Relaxed structures: Ge/In0.25Al0.3125Ga0.4375As on GaAs(110)

Each layer is strained to the substrate's lattice, and an alloy is one quasirandom cell.

Bulk In0.25Al0.3125Ga0.4375As, strained in its (110) plane (5 Al, 16 As, 7 Ga and 4 In atoms), relaxed in r2SCAN+rVV10:
32
Lattice="7.9917 0 0 0 11.302 0 0 0 8.251" pbc="T T T"
As 2.005 4.335 0.928
As 5.976 4.246 1.033
Ga 4.012 5.682 1.017
Al 7.967 5.69 1.014
As 2.106 9.81 1.033
As 5.887 9.788 1.023
Al 4.011 11.29 1.018
In 7.978 11.295 1.01
As 0.001 7.134 2.994
As 4.086 1.284 3.089
As 7.902 1.492 3.095
In 2.059 2.879 3.072
Ga 5.932 2.858 3.082
As 3.995 7.004 3.096
Al 2.043 8.463 3.08
Al 5.949 8.455 3.079
As 5.892 4.17 5.154
Ga 4.017 5.683 5.174
In 7.968 5.704 5.17
As 2.09 9.785 5.158
As 5.908 9.764 5.166
Ga 4.013 11.277 5.177
In 7.981 11.296 5.18
As 2.097 4.253 5.252
As 3.999 1.372 7.231
As 0.005 1.575 7.22
Ga 2.057 2.866 7.232
Ga 5.941 2.864 7.231
As 4.004 7.029 7.22
Al 2.042 8.472 7.235
Ga 5.945 8.464 7.233
As 7.982 7.159 7.317

A superlattice of the two layers (10 Al, 32 As, 14 Ga, 64 Ge and 8 In atoms), relaxed in r2SCAN:
128
Lattice="7.9917 0 0 0 11.302 0 0 0 32.4894" pbc="T T T"
Ge 5.984 4.28 0.941
Ge 2.007 9.936 0.933
Ge 3.99 0.047 1.026
Ge 2.012 4.279 0.976
Ge 0.002 5.681 1.028
Ge 3.998 5.691 1.031
Ge 5.987 9.957 0.963
Ge 0.008 0.044 1.05
Ge 0.002 1.513 3.001
Ge 3.998 1.53 2.978
Ge 1.995 2.932 3.008
Ge 6.001 2.932 2.984
Ge 0.004 7.158 2.986
Ge 3.997 7.18 2.978
Ge 1.995 8.587 2.975
Ge 6.002 8.58 2.983
Ge 0.002 0.094 4.988
Ge 3.999 0.094 4.97
Ge 2.001 4.338 5
Ge 5.997 4.336 4.989
Ge 0.003 5.749 4.988
Ge 3.999 5.75 4.972
Ge 1.999 9.981 4.989
Ge 5.998 9.981 4.99
Ge 0.003 1.513 6.975
Ge 3.999 1.506 6.977
Ge 2.003 2.924 6.992
Ge 5.995 2.924 6.991
Ge 0.002 7.162 6.985
Ge 4 7.158 6.975
Ge 2.003 8.572 6.993
Ge 5.995 8.572 6.991
Ge 0.002 0.095 8.961
Ge 3.999 0.096 8.982
Ge 2.002 4.338 8.987
Ge 5.995 4.334 8.998
Ge 0.002 5.75 8.983
Ge 4 5.752 8.979
Ge 2 9.986 8.995
Ge 5.997 9.986 8.99
Ge 0.003 1.503 10.949
Ge 3.996 1.505 10.985
Ge 1.999 2.916 10.976
Ge 5.997 2.916 11.001
Ge 0.001 7.164 10.981
Ge 3.999 7.174 10.972
Ge 1.998 8.582 11.007
Ge 5.998 8.584 11
Ge 0.004 0.114 12.949
Ge 3.993 0.119 13.004
Ge 2.004 4.348 12.956
Ge 5.989 4.352 12.993
Ge 0.003 5.757 12.977
Ge 3.995 5.753 12.955
Ge 2.001 9.994 13.02
Ge 5.992 10.011 13
Ge 0.001 1.532 14.922
Ge 2.021 2.892 14.915
Ge 5.988 8.489 14.924
Ge 5.971 2.892 14.966
Ge 4.006 7.086 14.992
Ge 7.98 7.087 15.021
Ge 2.003 8.48 14.965
Ge 3.995 1.45 15.061
As 2.007 4.283 16.93
Al 7.964 5.636 17.006
Ga 4.018 5.668 16.977
As 5.9 9.717 17.04
Al 4.011 11.23 17.017
In 7.974 11.264 16.956
As 5.973 4.191 17.07
As 2.087 9.75 17.069
As 0.001 7.04 19.006
As 4.086 1.171 19.115
As 7.9 1.394 19.095
In 2.064 2.773 19.056
Ga 5.927 2.75 19.091
As 3.992 6.896 19.114
Al 5.943 8.346 19.084
Al 2.045 8.355 19.089
As 2.096 4.148 21.241
As 5.887 4.072 21.155
Ga 4.012 5.583 21.189
In 7.967 5.599 21.174
As 2.087 9.689 21.153
As 5.907 9.669 21.16
Ga 4.011 11.176 21.197
In 7.98 11.202 21.185
As 3.997 1.276 23.238
As 0.002 1.469 23.235
Ga 2.052 2.764 23.227
Ga 5.941 2.762 23.225
As 4.001 6.936 23.226
Al 2.036 8.374 23.224
Ga 5.945 8.369 23.226
As 7.979 7.06 23.313
As 2.001 4.235 25.171
As 5.976 4.151 25.263
Ga 4.009 5.581 25.264
Al 7.967 5.59 25.254
As 2.104 9.715 25.263
As 5.884 9.694 25.264
Al 4.008 11.194 25.266
In 7.977 11.201 25.289
As 0 7.031 27.229
As 4.083 1.199 27.326
In 2.056 2.794 27.325
Ga 5.931 2.768 27.306
As 3.991 6.896 27.345
Al 5.946 8.346 27.303
Al 2.042 8.355 27.291
As 7.9 1.401 27.38
As 2.087 9.691 29.343
As 5.895 4.065 29.377
Ga 4.016 5.582 29.434
In 7.963 5.608 29.41
As 5.908 9.653 29.379
Ga 4.018 11.168 29.396
As 2.088 4.154 29.519
In 7.975 11.192 29.463
As 3.999 1.322 31.414
As 0.002 1.447 31.544
Ga 2.044 2.802 31.536
Ga 5.952 2.807 31.481
As 4.007 7.008 31.453
As 7.98 7.116 31.536
Al 2.032 8.455 31.453
Ga 5.953 8.479 31.521
